Relaxed surfaces of Ta12B2N5 (Cm)

Miller indices refer to the conventional cell with roughly a = 5.3 Å, b = 9.2 Å, c = 30.4 Å, beta = 94.8°. A slab's termination, or an adsorbate's site, needn't be the most stable one. Unless it was free, the lattice is the bulk crystal's, which may come from another functional.

A (001) slab (6 B, 15 N and 36 Ta atoms), relaxed in r2SCAN with the first 36 atoms held:
57
Lattice="5.2855 0 0 2.6428 4.6046 0 0 0 43.9088" pbc="T T F"
N 5.272 0 12.319
Ta 1.74 0 13.538
Ta 4.385 1.534 13.531
Ta 7.028 3.07 13.531
N 2.624 1.538 14.781
N 5.267 3.066 14.781
Ta 3.508 0 16.025
Ta 6.147 1.533 16.028
Ta 3.504 3.071 16.028
N 5.264 0 17.242
Ta 1.732 0 18.459
Ta 4.379 1.535 18.456
Ta 7.022 3.07 18.456
N 2.618 1.538 19.703
N 5.261 3.066 19.703
Ta 3.503 0 20.946
Ta 6.143 1.535 20.953
Ta 3.501 3.07 20.953
N 5.256 0 22.166
Ta 1.725 0 23.387
Ta 4.369 1.534 23.378
Ta 7.012 3.071 23.378
N 2.608 1.538 24.628
N 5.251 3.066 24.628
Ta 3.487 0 25.876
Ta 6.131 1.534 25.876
Ta 3.488 3.071 25.876
N 5.248 0 27.09
Ta 1.718 0 28.301
Ta 4.36 1.532 28.297
Ta 7.003 3.073 28.297
N 2.607 1.535 29.538
N 5.25 3.07 29.538
Ta 3.542 0 30.8
Ta 6.143 1.548 30.789
Ta 3.501 3.057 30.789
N 5.274 0 7.66
Ta 4.415 1.497 8.644
Ta 7.058 3.108 8.644
Ta 1.712 0 8.651
N 2.633 1.539 9.885
N 5.275 3.066 9.885
Ta 3.526 0 11.083
Ta 6.151 1.524 11.09
Ta 3.508 3.08 11.09
Ta 1.092 0 33.21
Ta 3.757 1.544 33.218
Ta 6.4 3.061 33.218
B 2.877 0 34.835
B 4.624 0 34.833
B 1.987 1.534 34.828
B 5.52 1.536 34.843
B 2.877 3.069 34.843
B 4.63 3.07 34.828
Ta 1.113 0 36.394
Ta 3.751 1.535 36.395
Ta 6.393 3.07 36.395

A (001) slab (6 B, 15 N and 36 Ta atoms), relaxed in r2SCAN with the first 36 atoms held:
57
Lattice="5.2855 0 0 2.6428 4.6046 0 0 0 42.8002" pbc="T T F"
N 2.845 0 12
Ta 4.606 0 13.159
Ta 1.951 1.539 13.159
Ta 4.594 3.066 13.159
N 5.48 1.536 14.412
N 2.838 3.068 14.412
Ta 1.079 0 15.649
Ta 3.72 1.535 15.656
Ta 6.362 3.07 15.656
N 2.832 0 16.869
Ta 4.586 0 18.088
Ta 1.946 1.534 18.081
Ta 4.588 3.07 18.081
N 5.47 1.538 19.331
N 2.827 3.066 19.331
Ta 1.068 0 20.576
Ta 3.707 1.533 20.579
Ta 6.35 3.071 20.579
N 2.824 0 21.792
Ta 4.578 0 23.009
Ta 1.939 1.535 23.006
Ta 4.582 3.07 23.006
N 5.464 1.538 24.254
N 2.821 3.066 24.254
Ta 1.063 0 25.496
Ta 3.704 1.535 25.504
Ta 6.346 3.07 25.504
N 2.817 0 26.716
Ta 4.571 0 27.937
Ta 1.929 1.534 27.928
Ta 4.572 3.071 27.928
N 5.454 1.538 29.178
N 2.811 3.066 29.178
Ta 1.047 0 30.426
Ta 3.691 1.534 30.426
Ta 6.334 3.071 30.426
Ta 1.067 0 7.538
Ta 3.731 1.547 7.538
Ta 6.374 3.057 7.538
B 2.843 0 9.035
B 4.587 0 9.076
B 1.97 1.52 9.077
B 5.486 1.535 9.116
B 2.843 3.07 9.116
B 4.613 3.085 9.077
Ta 1.1 0 10.707
Ta 3.715 1.519 10.709
Ta 6.358 3.085 10.709
N 2.808 0 31.65
Ta 4.556 0 32.871
Ta 1.93 1.525 32.866
Ta 4.572 3.079 32.866
N 5.448 1.537 34.09
N 2.805 3.068 34.09
Ta 1.081 0 35.278
Ta 3.669 1.505 35.284
Ta 6.312 3.1 35.284

A (010) slab (18 B, 45 N and 108 Ta atoms), relaxed in r2SCAN with the first 57 atoms held:
171
Lattice="5.2855 0 0 2.4397 30.2925 0 0 0 27.1917" pbc="T T F"
B 4.389 0.018 12.055
B 2.655 0.054 12.055
Ta 0.864 1.639 12.055
Ta 3.339 4.031 12.055
Ta 1.515 6.529 12.055
N 5.045 7.741 12.055
Ta 3.284 8.955 12.055
Ta 1.522 11.444 12.055
N 5.053 12.665 12.055
Ta 3.3 13.885 12.055
Ta 1.529 16.372 12.055
N 5.061 17.589 12.055
Ta 3.305 18.806 12.055
Ta 6.822 21.293 12.055
N 5.069 22.512 12.055
Ta 3.316 23.732 12.055
Ta 6.843 26.222 12.055
N 5.081 27.381 12.055
Ta 3.345 28.664 12.055
B 1.771 0.024 13.577
Ta 3.546 1.621 13.601
Ta 0.655 4.042 13.602
N 2.404 5.292 13.589
Ta 4.157 6.533 13.587
Ta 5.928 8.955 13.588
N 2.405 10.203 13.593
Ta 4.166 11.453 13.589
Ta 5.94 13.877 13.59
N 2.415 15.127 13.593
Ta 4.176 16.375 13.589
Ta 5.944 18.803 13.588
N 2.421 20.05 13.593
Ta 4.182 21.3 13.589
Ta 5.956 23.725 13.589
N 2.432 24.969 13.591
Ta 4.188 26.223 13.593
Ta 5.955 28.666 13.577
B 2.453 30.26 13.591
B 4.414 0.024 15.137
Ta 0.903 1.621 15.113
Ta 3.298 4.042 15.111
N 5.046 5.292 15.125
Ta 1.514 6.533 15.127
Ta 3.285 8.955 15.126
N 5.048 10.203 15.121
Ta 1.523 11.453 15.125
Ta 3.298 13.877 15.124
N 5.058 15.127 15.121
Ta 1.533 16.375 15.125
Ta 3.301 18.803 15.126
N 5.064 20.05 15.121
Ta 6.825 21.3 15.125
Ta 3.314 23.725 15.125
N 5.074 24.969 15.123
Ta 6.831 26.223 15.12
Ta 3.312 28.666 15.136
B 5.096 30.26 15.123
B 1.851 0.023 7.426
B 0.079 0.106 7.425
N 2.463 27.386 7.423
Ta 3.562 1.542 7.51
N 2.346 7.73 7.47
N 2.396 12.66 7.48
N 2.419 17.588 7.482
N 2.443 22.513 7.478
Ta 6.144 28.717 7.531
Ta 0.562 3.949 7.616
Ta 4.041 6.651 7.603
Ta 5.932 8.799 7.641
Ta 4.086 11.584 7.631
Ta 5.979 13.723 7.641
Ta 4.118 16.522 7.64
Ta 6.008 18.659 7.639
Ta 4.143 21.449 7.64
Ta 6.029 23.583 7.624
Ta 4.138 26.367 7.647
Ta 0.969 1.658 8.914
N 4.934 5.259 8.947
Ta 1.429 6.496 8.937
Ta 6.833 26.24 8.948
Ta 3.382 28.726 8.891
B 4.478 0.052 8.983
Ta 3.173 4.013 8.953
Ta 3.275 8.952 8.956
N 5.018 10.196 8.973
Ta 1.481 11.429 8.958
Ta 3.312 13.882 8.961
N 5.052 15.123 8.971
Ta 1.507 16.364 8.963
Ta 3.332 18.819 8.96
N 5.074 20.055 8.972
Ta 6.812 21.296 8.963
Ta 3.352 23.756 8.953
N 5.109 24.981 8.962
B 5.149 30.272 8.987
B 1.804 0.028 10.522
Ta 3.574 1.618 10.507
Ta 0.591 4.063 10.533
N 2.371 5.269 10.533
Ta 4.116 6.515 10.508
Ta 5.928 8.967 10.536
N 2.397 10.199 10.541
Ta 4.15 11.427 10.538
Ta 5.946 13.896 10.538
N 2.412 15.126 10.542
Ta 4.166 16.353 10.538
Ta 5.956 18.825 10.538
N 2.425 20.051 10.544
Ta 4.176 21.285 10.536
Ta 5.969 23.756 10.534
N 2.431 24.987 10.524
Ta 4.196 26.2 10.54
Ta 5.997 28.666 10.504
B 2.476 30.278 10.522
B 1.738 0.024 16.669
B 5.286 0.052 16.672
Ta 3.506 1.621 16.677
Ta 0.692 4.033 16.671
Ta 4.181 6.52 16.658
N 2.417 7.742 16.658
Ta 5.922 8.96 16.653
Ta 4.174 11.437 16.657
N 2.412 12.664 16.658
Ta 5.931 13.89 16.657
Ta 4.184 16.366 16.656
N 2.416 17.589 16.659
Ta 5.937 18.813 16.657
Ta 4.189 21.289 16.657
N 2.422 22.514 16.657
Ta 5.945 23.742 16.659
Ta 4.188 26.215 16.667
N 2.424 27.373 16.675
Ta 5.973 28.67 16.659
N 5.078 5.295 18.234
Ta 1.517 6.575 18.23
Ta 3.323 8.929 18.221
N 5.055 10.206 18.246
Ta 1.503 11.483 18.219
Ta 3.32 13.847 18.219
N 5.057 15.128 18.249
Ta 1.508 16.408 18.22
Ta 3.324 18.771 18.22
N 5.06 20.051 18.247
Ta 6.795 21.333 18.219
Ta 3.319 23.699 18.22
N 5.064 24.961 18.249
Ta 6.78 26.27 18.248
B 5.073 30.26 18.182
B 6.841 30.284 18.184
Ta 0.892 1.618 18.328
Ta 3.362 3.967 18.295
Ta 3.31 28.663 18.282
Ta 4.045 6.548 19.544
Ta 0.807 8.925 19.532
Ta 4.013 11.487 19.531
Ta 6.097 13.845 19.529
Ta 4.015 16.409 19.529
Ta 6.1 18.769 19.528
Ta 4.017 21.331 19.53
Ta 6.096 23.689 19.534
Ta 4.014 26.215 19.545
Ta 0.844 4.104 19.584
Ta 5.924 28.692 19.64
Ta 3.528 1.497 19.67
N 2.445 5.313 19.722
N 2.414 10.202 19.715
N 2.414 15.126 19.716
N 2.417 20.051 19.716
N 2.404 24.969 19.724
B 7.702 30.245 19.751
B 4.221 30.286 19.751

A (11-1) slab (18 B, 45 N and 108 Ta atoms), relaxed in r2SCAN with the first 67 atoms held:
171
Lattice="5.3091 0 0 -1.4166 30.3928 0 0 0 28.9044" pbc="T T F"
Ta 4.474 9.582 11.809
Ta 3.587 26.906 11.921
Ta 0.927 7.159 12.019
N 2.699 5.926 12.117
Ta 1.837 24.422 12.11
Ta 4.467 4.676 12.212
N 0.066 23.219 12.216
Ta 3.605 22.009 12.316
Ta 0.912 2.245 12.445
Ta 1.834 19.519 12.518
B 4.47 0.598 12.572
B 2.688 0.654 12.566
N 0.062 18.311 12.622
Ta 3.598 17.104 12.726
Ta -0.484 29.379 12.675
Ta 1.829 14.614 12.927
N 0.058 13.405 13.029
Ta 3.597 12.195 13.13
Ta 1.826 9.706 13.332
N 0.054 8.498 13.436
Ta 3.59 7.29 13.54
N 2.728 25.784 13.541
Ta 0.963 27.031 13.457
Ta -0.808 24.55 13.634
Ta 1.827 4.8 13.738
N 0.048 3.646 13.841
Ta 0.956 22.133 13.838
Ta 3.601 2.365 13.946
N 2.724 20.889 13.939
Ta -0.811 19.652 14.039
B 0.041 0.691 14.094
B 1.801 0.721 14.082
Ta 0.951 17.228 14.249
Ta 2.149 29.522 14.224
N 2.719 15.982 14.347
Ta 4.494 14.741 14.446
Ta 0.948 12.319 14.651
N 2.716 11.076 14.753
Ta 4.49 9.837 14.852
Ta 3.593 27.169 15.008
Ta 0.943 7.414 15.062
N 0.08 25.908 15.063
N 2.712 6.174 15.162
Ta 1.857 24.67 15.158
Ta 4.48 4.925 15.27
Ta 3.621 22.257 15.36
Ta 0.934 2.488 15.457
N 0.083 21.014 15.465
B 4.487 0.85 15.59
B 2.702 0.902 15.61
Ta 1.851 19.767 15.564
Ta 3.613 17.345 15.775
Ta -0.478 29.647 15.758
N 0.078 16.106 15.873
Ta 1.845 14.862 15.973
Ta 3.61 12.441 16.179
N 0.075 11.2 16.279
Ta 1.843 9.954 16.378
Ta 0.956 27.278 16.49
Ta 3.605 7.531 16.588
N 0.068 6.298 16.686
Ta -0.794 24.794 16.679
Ta 1.836 5.048 16.781
N 2.744 23.591 16.785
Ta 0.974 22.381 16.885
Ta 3.59 2.617 17.014
Ta -0.797 19.891 17.087
N 0.094 5.569 7.574
Ta 3.702 6.592 7.643
Ta 1.763 4.479 7.786
Ta 3.571 1.715 7.928
B -0.006 0.215 7.972
B 1.813 0.217 7.975
N 2.603 17.967 8.091
Ta 4.263 19.066 8.156
Ta 2.133 29.013 8.277
Ta 0.908 16.918 8.355
N 2.705 13.026 8.473
Ta 4.397 14.112 8.55
Ta 1.007 11.952 8.709
N 2.738 8.088 8.759
Ta 4.496 9.211 8.936
Ta 0.98 6.938 8.959
N 0.048 25.383 8.961
Ta 3.745 26.62 9.018
Ta 4.489 4.407 9.143
N 2.705 3.232 9.184
Ta 1.672 24.186 9.243
Ta 0.917 1.952 9.292
N -0.012 20.531 9.261
Ta 3.611 21.783 9.428
B 2.661 0.3 9.534
B 4.428 0.358 9.525
Ta 1.692 19.325 9.472
Ta -0.552 29.174 9.607
Ta 3.564 16.846 9.663
Ta 1.774 14.354 9.848
N 0.016 15.604 9.769
Ta 3.636 11.909 10.031
Ta 1.845 9.435 10.228
N 0.098 10.69 10.177
Ta 0.971 26.813 10.298
Ta 3.619 7.008 10.487
N 2.714 25.524 10.467
N 0.084 5.788 10.601
Ta -0.849 24.256 10.554
Ta 1.831 4.536 10.684
Ta 0.906 21.887 10.734
Ta 3.54 2.111 10.874
N 2.669 20.65 10.902
B 0.025 0.53 11.038
B 1.804 0.477 11.023
Ta -0.876 19.404 11.015
Ta 0.931 16.944 11.226
Ta 2.156 29.284 11.2
N 2.697 15.726 11.328
Ta 4.459 14.506 11.416
Ta 0.957 12.042 11.611
N 2.717 10.813 11.711
B 0.057 1.032 17.142
B 1.829 0.965 17.165
N 2.751 18.686 17.203
Ta 0.954 17.478 17.299
Ta 2.192 29.779 17.251
Ta 4.501 15.011 17.496
N 2.728 13.781 17.601
Ta 0.958 12.567 17.688
Ta 4.494 10.091 17.908
N 2.721 8.859 18.033
Ta 3.645 27.382 17.992
Ta 0.974 7.662 18.123
N 0.127 26.158 18.074
Ta 1.893 24.938 18.192
Ta 4.505 5.165 18.365
Ta 3.678 22.501 18.387
N 2.711 4.029 18.479
N 0.131 21.248 18.506
Ta 0.943 2.746 18.577
B 2.701 1.089 18.661
B 4.474 1.112 18.657
Ta 1.901 20.016 18.669
Ta 3.653 17.624 18.86
Ta -0.488 29.946 18.918
N 0.084 16.361 18.983
Ta 1.813 15.083 19.067
N 0.064 11.46 19.35
Ta 3.655 12.761 19.251
Ta 1.866 10.281 19.362
Ta 1.065 27.544 19.466
Ta 1.807 5.513 19.646
Ta 3.765 7.765 19.559
N 0.078 6.549 19.675
Ta -0.752 25.08 19.746
N 2.784 26.267 19.676
Ta 1.096 22.584 19.931
Ta 3.618 2.768 19.981
Ta -0.827 20.12 19.976
N 2.798 21.375 20.141
B 0.041 1.308 20.214
B 1.853 1.302 20.21
Ta 1.128 17.741 20.153
Ta 2.187 30.095 20.259
Ta 4.347 15.186 20.365
N 2.735 16.489 20.443
Ta 1.096 12.816 20.567
Ta 3.832 27.802 20.709
Ta 4.291 10.373 20.757
N 2.701 11.524 20.855
Ta 1.862 24.992 21.069
Ta 3.831 22.837 21.241
N 0.174 23.944 21.329
